Relaxed structures: I41/amd MoB(001) on Fm-3m ThP(100)

9 cells of MoB(001) on 5 of ThP(100), with [100] along [01-3]; the film is strained by −0.9% and −0.9% in the plane and +0.9% along its normal. The learned potential PET-MAD placed the film on the substrate, for up to three pairs of terminations. DFT then relaxed up to 6 Å on each side of the interface, with the rest of the substrate held and the rest of the film rigid, and the same atoms of each slab alone.

The interface (54 B, 54 Mo, 20 P and 20 Th atoms), relaxed in r2SCAN+rVV10:
148
Lattice="4.1397 8.2794 0 -8.2794 4.1397 0 0 0 35.84" pbc="T T F"
P -8.27 4.136 6.787
P -4.13 4.136 6.787
P 0.01 4.136 6.787
P -4.13 8.276 6.787
P 0.01 8.276 6.787
Th -2.062 2.066 6.993
Th -6.202 6.206 6.993
Th -2.062 6.206 6.993
Th 2.078 6.206 6.993
Th -2.062 10.346 6.993
P -2.067 2.07 9.77
Th -8.277 4.141 9.78
Th -4.137 4.141 9.78
Th 0.003 4.141 9.78
P -6.207 6.209 9.77
P -2.067 6.209 9.77
P 2.072 6.209 9.77
Th -4.137 8.28 9.78
Th 0.003 8.28 9.78
P -2.067 10.349 9.77
Th -2.065 2.078 12.677
P -4.153 4.138 12.715
P 0.002 4.132 12.675
Th -6.205 6.206 12.704
Th 2.075 6.193 12.706
P -4.127 8.258 12.671
P 0.026 8.27 12.705
Th -2.063 10.319 12.664
P -4.136 12.408 12.661
Th -2.057 6.196 12.807
P -2.035 2.163 15.534
Th -8.258 4.15 15.55
P -2.055 10.221 15.515
Th 0.077 4.165 15.583
Th -4.153 8.225 15.579
Th -0.003 8.194 15.643
Th -4.154 4.098 15.659
P -6.269 6.173 15.714
P 2.199 6.215 15.685
P -2.086 6.154 15.887
B -5.332 6.25 17.62
B 1.442 6.254 17.619
B -4.003 2.106 17.892
B -6.754 3.529 17.9
B -2.622 4.837 17.884
B -1.233 0.695 17.956
B -1.24 7.675 18.026
B -4.021 8.998 18.048
Mo -1.93 2.753 18.139
B 0.144 3.503 18.062
Mo -1.949 9.751 18.111
Mo -7.38 5.581 18.212
Mo -4.761 11.053 18.248
Mo -0.572 5.608 18.307
Mo -3.299 6.894 18.265
Mo -6.08 8.319 18.347
Mo 0.828 8.329 18.449
Mo -4.675 4.184 18.474
Mo -1.222 0.735 20.213
Mo -4.006 2.108 20.212
Mo -6.789 3.479 20.195
Mo 0.123 3.488 20.234
Mo -2.615 4.866 20.205
Mo 1.51 6.24 20.172
Mo -5.383 6.268 20.165
Mo -1.249 7.643 20.239
Mo -3.994 9.01 20.231
B -1.938 2.8 20.899
B -4.698 4.18 20.885
B -7.448 5.556 20.885
B -0.552 5.567 20.898
B -3.317 6.938 20.897
B -6.074 8.321 20.88
B 0.83 8.323 20.893
B -1.934 9.705 20.907
B -4.699 11.083 20.886
B -2.617 1.422 21.931
B -5.394 2.802 21.927
B -8.141 4.181 21.933
B -1.249 4.18 21.942
B -4.003 5.563 21.917
B -6.765 6.94 21.921
B 0.135 6.939 21.932
B -5.384 9.7 21.921
B -2.625 8.322 21.951
Mo -6.068 4.875 22.646
Mo -0.552 2.111 22.67
Mo -3.321 3.492 22.656
Mo 0.831 4.873 22.655
Mo -1.937 6.247 22.67
Mo -4.702 7.627 22.655
Mo 2.202 7.626 22.651
Mo -0.547 9.015 22.667
Mo -3.319 10.393 22.669
Mo -2.624 1.421 24.441
Mo -5.384 2.801 24.441
Mo -8.144 4.181 24.441
Mo -1.244 4.181 24.441
Mo -4.004 5.561 24.441
Mo -6.764 6.941 24.441
Mo 0.136 6.941 24.441
Mo -2.624 8.321 24.441
Mo -5.384 9.701 24.441
B -0.555 2.11 25.151
B -3.315 3.49 25.151
B -6.075 4.87 25.151
B 0.825 4.87 25.151
B -1.935 6.249 25.151
B -4.695 7.629 25.151
B 2.205 7.629 25.151
B -0.555 9.009 25.151
B -3.315 10.389 25.151
B -1.936 2.8 26.218
B -4.696 4.18 26.218
B -7.455 5.56 26.218
B -0.556 5.56 26.218
B -3.316 6.94 26.218
B -6.076 8.32 26.218
B 0.824 8.319 26.218
B -1.936 9.699 26.218
B -4.696 11.079 26.218
Mo -1.245 0.731 26.865
Mo -4.005 2.11 26.865
Mo -6.765 3.49 26.865
Mo 0.135 3.49 26.865
Mo -2.625 4.87 26.865
Mo -5.385 6.25 26.865
Mo 1.515 6.25 26.865
Mo -1.245 7.63 26.865
Mo -4.005 9.01 26.865
Mo -1.936 2.802 28.775
Mo -4.696 4.182 28.775
Mo -7.456 5.562 28.775
Mo -0.556 5.562 28.775
Mo -3.316 6.941 28.775
Mo -6.076 8.321 28.775
Mo 0.824 8.321 28.775
Mo -1.936 9.701 28.775
Mo -4.696 11.081 28.775
B -1.245 0.732 29.11
B -4.005 2.112 29.11
B -6.765 3.492 29.11
B 0.135 3.492 29.11
B -2.625 4.872 29.11
B -5.385 6.252 29.11
B 1.515 6.252 29.11
B -1.245 7.632 29.11
B -4.005 9.012 29.11

The strained slab of I41/amd MoB(001) alone (54 B and 54 Mo atoms), relaxed in r2SCAN+rVV10:
108
Lattice="4.1397 8.2794 0 -8.2794 4.1397 0 0 0 25.6" pbc="T T F"
B -1.414 1.153 7.172
B -4.174 2.533 7.172
B -6.933 3.913 7.172
B -0.034 3.913 7.172
B -2.794 5.293 7.171
B -5.553 6.672 7.172
B 1.346 6.672 7.172
B -1.414 8.052 7.172
B -4.174 9.432 7.172
Mo 0.656 1.843 7.608
Mo -2.104 3.223 7.608
Mo -4.864 4.603 7.608
Mo 2.036 4.603 7.608
Mo -0.724 5.983 7.608
Mo -3.484 7.363 7.608
Mo 3.416 7.363 7.608
Mo 0.656 8.742 7.608
Mo -2.104 10.122 7.608
Mo -1.414 1.153 9.457
Mo -4.174 2.533 9.457
Mo -6.934 3.913 9.457
Mo -0.034 3.913 9.457
Mo -2.794 5.293 9.457
Mo -5.554 6.673 9.457
Mo 1.346 6.672 9.457
Mo -1.414 8.052 9.457
Mo -4.174 9.432 9.457
B 0.656 1.843 10.143
B -2.104 3.223 10.143
B -4.864 4.603 10.143
B 2.036 4.603 10.143
B -0.724 5.983 10.143
B -3.484 7.362 10.143
B 3.416 7.362 10.143
B 0.656 8.742 10.143
B -2.104 10.122 10.143
B -0.034 0.463 11.189
B -2.794 1.843 11.189
B -5.553 3.223 11.189
B 1.346 3.223 11.189
B -1.414 4.603 11.189
B -4.174 5.983 11.189
B 2.726 5.983 11.189
B -0.034 7.363 11.189
B -2.794 8.742 11.189
Mo -0.724 2.533 11.902
Mo -3.484 3.913 11.902
Mo -6.244 5.293 11.902
Mo 0.656 5.293 11.902
Mo -2.104 6.673 11.902
Mo -4.864 8.052 11.902
Mo 2.036 8.052 11.902
Mo -0.724 9.432 11.902
Mo -3.484 10.812 11.902
Mo -0.034 0.463 13.697
Mo -2.794 1.843 13.697
Mo -5.553 3.223 13.697
Mo 1.346 3.223 13.697
Mo -1.414 4.603 13.697
Mo -4.173 5.983 13.697
Mo 2.726 5.983 13.697
Mo -0.034 7.363 13.697
Mo -2.794 8.743 13.697
B -0.724 2.532 14.406
B -3.484 3.912 14.406
B -6.244 5.292 14.406
B 0.656 5.292 14.406
B -2.104 6.671 14.406
B -4.864 8.051 14.406
B 2.035 8.051 14.406
B -0.724 9.431 14.406
B -3.484 10.811 14.406
B 0.655 1.842 15.474
B -2.105 3.222 15.474
B -4.865 4.602 15.474
B 2.034 4.602 15.474
B -0.725 5.982 15.474
B -3.485 7.362 15.474
B 3.414 7.361 15.474
B 0.655 8.741 15.474
B -2.105 10.121 15.474
Mo -1.415 1.152 16.12
Mo -4.174 2.532 16.12
Mo -6.934 3.912 16.12
Mo -0.035 3.912 16.12
Mo -2.794 5.292 16.12
Mo -5.554 6.672 16.12
Mo 1.345 6.672 16.12
Mo -1.414 8.052 16.12
Mo -4.174 9.432 16.12
Mo 0.654 1.844 18.031
Mo -2.106 3.224 18.031
Mo -4.865 4.604 18.031
Mo 2.034 4.604 18.031
Mo -0.726 5.983 18.031
Mo -3.486 7.363 18.031
Mo 3.414 7.363 18.031
Mo 0.654 8.743 18.031
Mo -2.106 10.123 18.031
B -1.414 1.154 18.366
B -4.174 2.534 18.366
B -6.934 3.914 18.366
B -0.034 3.914 18.366
B -2.794 5.294 18.366
B -5.554 6.674 18.366
B 1.346 6.674 18.366
B -1.414 8.054 18.366
B -4.174 9.434 18.366
